Relaxed structures: Imm2 Cu2SnTe3(010) on P212121 BaSiO3(001)

4 cells of Cu2SnTe3(010) on 4 of BaSiO3(001), with [10-1] along [110]; the film is strained by +0.3% and −3.3% in the plane and +1.7% along its normal. The learned potential PET-MAD placed the film on the substrate, for up to three pairs of terminations. DFT then relaxed up to 6 Å on each side of the interface, with the rest of the substrate held and the rest of the film rigid, and the same atoms of each slab alone.

The interface (24 Ba, 16 Cu, 72 O, 24 Si, 8 Sn and 24 Te atoms), relaxed in r2SCAN+rVV10:
168
Lattice="4.5694 5.5765 0 -9.1388 11.153 0 0 0 44.8" pbc="T T F"
O -1.097 2.272 7.181
O -5.666 7.848 7.181
O -1.097 7.848 7.181
O -5.666 13.425 7.181
Ba 1.258 3.793 7.472
Ba -3.311 9.37 7.472
Ba 1.258 9.37 7.472
Ba -3.311 14.946 7.472
O -1.102 5.154 7.968
O 3.467 5.154 7.968
O -5.672 10.731 7.968
O -1.102 10.731 7.968
Si -0.798 1.128 8.238
Si -5.368 6.704 8.238
Si -0.798 6.704 8.238
Si -5.368 12.281 8.238
O 0.84 1.173 8.618
O -3.729 6.75 8.618
O 0.84 6.75 8.618
O -3.729 12.326 8.618
O -1.443 7.092 9.747
O 3.126 7.092 9.747
O -6.013 12.668 9.747
O -1.443 12.668 9.747
Si -3.067 7.233 10.066
Si 1.502 7.233 10.066
Si -7.636 12.809 10.066
Si -3.067 12.809 10.066
O 1.205 3.227 10.255
O -3.364 8.803 10.255
O 1.205 8.804 10.255
O -3.364 14.38 10.255
Ba -1.025 4.535 10.922
Ba 3.545 4.535 10.922
Ba -5.594 10.111 10.922
Ba -1.025 10.111 10.922
O -3.41 6.241 11.271
O 1.159 6.241 11.271
O -7.98 11.817 11.271
O -3.41 11.817 11.271
O -1.158 3.43 13.305
O -5.727 9.006 13.305
O -1.158 9.006 13.305
O -5.727 14.583 13.305
Ba 1.054 1.756 13.628
Ba -3.515 7.333 13.628
Ba 1.054 7.333 13.628
Ba -3.515 12.909 13.628
O -1.171 6.024 14.216
O 3.398 6.024 14.216
O -5.74 11.601 14.216
O -1.171 11.601 14.216
Si -1.471 4.471 14.479
Si 3.098 4.471 14.479
Si -6.04 10.048 14.479
Si -1.471 10.048 14.479
O -3.093 4.358 14.848
O 1.476 4.358 14.848
O -7.663 9.934 14.848
O -3.093 9.934 14.848
O -0.809 4.007 15.937
O -5.378 9.584 15.937
O -0.809 9.584 15.937
O -5.378 15.16 15.937
Si 0.814 3.893 16.306
Si -3.756 9.47 16.306
Si 0.814 9.47 16.306
Si -3.756 15.046 16.306
O 1.114 2.341 16.569
O -3.456 7.917 16.569
O 1.114 7.917 16.569
O -3.456 13.494 16.569
Ba -1.231 6.609 17.157
Ba 3.339 6.609 17.157
Ba -5.8 12.185 17.157
Ba -1.231 12.185 17.157
O -3.443 4.935 17.48
O 1.127 4.935 17.48
O -8.012 10.512 17.48
O -3.443 10.512 17.48
O -5.795 7.669 19.485
O -1.087 7.763 19.456
O -0.963 2.082 19.585
O -5.766 13.194 19.597
Ba 1.225 3.765 19.843
Ba 1.263 9.402 19.848
Ba -3.345 14.957 19.848
Ba -3.262 9.46 19.853
O -1.083 5.164 20.396
O 3.422 5.07 20.491
Si -0.758 6.721 20.626
O -5.653 10.617 20.568
O -1.029 10.717 20.588
Si -5.354 6.726 20.695
Si -0.77 1.028 20.774
Si -5.394 12.185 20.779
O 0.868 6.845 20.942
O -3.728 6.966 20.921
O -3.755 12.339 21.071
O -8.313 12.139 21.261
O -1.42 7.202 22.071
O -1.445 12.823 22.141
O 3.095 7.108 22.194
O -6.022 12.62 22.267
Si -3.048 7.281 22.423
Si 1.442 7.192 22.487
Si -3.077 12.89 22.485
Si -7.643 12.719 22.674
O -3.427 14.436 22.679
O 1.151 3.118 22.81
O 1.152 8.745 22.753
O -3.332 8.826 22.753
Ba -1.078 4.503 23.273
Ba 3.358 4.502 23.325
Ba -5.606 9.984 23.348
O -3.398 6.084 23.399
Ba -0.959 10.106 23.394
O 1.072 6.015 23.482
O -3.34 11.831 23.659
O -7.877 11.713 23.912
Cu -3.712 12.397 25.467
Cu -8.286 11.607 25.839
Te -1.236 1.916 26.087
Te -2.684 5.971 26.276
Te -4.358 14.578 26.338
Te -3.68 10.046 26.356
Cu -0.94 4.276 26.914
Cu -2.024 8.271 26.961
Te -7.253 11.661 28.303
Sn 2.063 7.236 28.529
Te -1.621 12.898 28.512
Te 0.874 4.667 28.598
Sn -5.925 14.147 28.581
Te -0.331 8.773 28.698
Sn -5.041 9.882 28.718
Sn -3.823 5.822 28.766
Cu -8.393 11.364 30.658
Cu -0.431 4.344 30.779
Cu -2.753 12.745 30.784
Te -1.141 1.921 30.924
Cu -1.677 8.531 30.867
Te -2.271 6.079 31.013
Te -3.482 10.304 30.964
Te -4.577 14.518 30.962
Te 1.104 4.711 32.782
Te -5.75 7.5 32.782
Te -0.038 8.894 32.782
Te -6.893 11.682 32.782
Cu -3.907 5.751 32.891
Cu 1.804 7.145 32.891
Cu -5.05 9.934 32.891
Cu -6.192 14.116 32.891
Te -1.5 1.849 35.102
Te -2.642 6.032 35.102
Te -3.784 10.214 35.102
Te -4.926 14.396 35.102
Sn -0.298 4.411 35.179
Sn -1.44 8.593 35.179
Sn -8.294 11.381 35.179
Sn -2.582 12.775 35.179
Cu -4.354 5.619 36.904
Cu 1.358 7.013 36.904
Cu -5.496 9.802 36.904
Cu -6.639 13.984 36.904
Te 0.913 4.644 37.63
Te -5.941 7.432 37.63
Te -0.229 8.827 37.63
Te -7.083 11.615 37.63

The strained slab of Imm2 Cu2SnTe3(010) alone (16 Cu, 8 Sn and 24 Te atoms), relaxed in r2SCAN+rVV10:
48
Lattice="4.5694 5.5765 0 -9.1388 11.153 0 0 0 25.6" pbc="T T F"
Te -1.385 1.86 7.012
Te -2.527 6.042 7.012
Te -3.669 10.225 7.012
Te -4.812 14.407 7.012
Cu -0.947 4.227 7.76
Cu -2.089 8.41 7.76
Cu -8.943 11.198 7.76
Cu -3.231 12.592 7.76
Sn -3.751 5.806 9.454
Sn 1.961 7.2 9.454
Sn -4.893 9.989 9.454
Sn -6.035 14.171 9.454
Te 0.757 4.641 9.573
Te -0.385 8.823 9.573
Te -7.239 11.611 9.573
Te -1.528 13.005 9.573
Cu -0.504 4.362 11.794
Cu -1.647 8.544 11.794
Cu -8.501 11.332 11.794
Cu -2.789 12.726 11.794
Te -1.214 1.925 11.851
Te -2.356 6.108 11.851
Te -3.499 10.29 11.851
Te -4.641 14.473 11.851
Te 1.094 4.712 13.741
Te -5.76 7.5 13.741
Te -0.049 8.895 13.741
Te -6.903 11.683 13.741
Cu -3.918 5.752 13.85
Cu 1.794 7.146 13.85
Cu -5.06 9.934 13.85
Cu -6.202 14.117 13.85
Te -1.51 1.85 16.06
Sn -0.308 4.412 16.137
Te -2.652 6.032 16.06
Sn -1.45 8.594 16.137
Te -3.795 10.215 16.06
Sn -8.305 11.382 16.137
Sn -2.593 12.776 16.137
Te -4.937 14.397 16.06
Cu -4.364 5.62 17.863
Cu 1.347 7.014 17.863
Cu -5.507 9.802 17.863
Cu -6.649 13.985 17.863
Te 0.903 4.645 18.588
Te -5.951 7.433 18.588
Te -0.24 8.828 18.588
Te -7.094 11.616 18.588
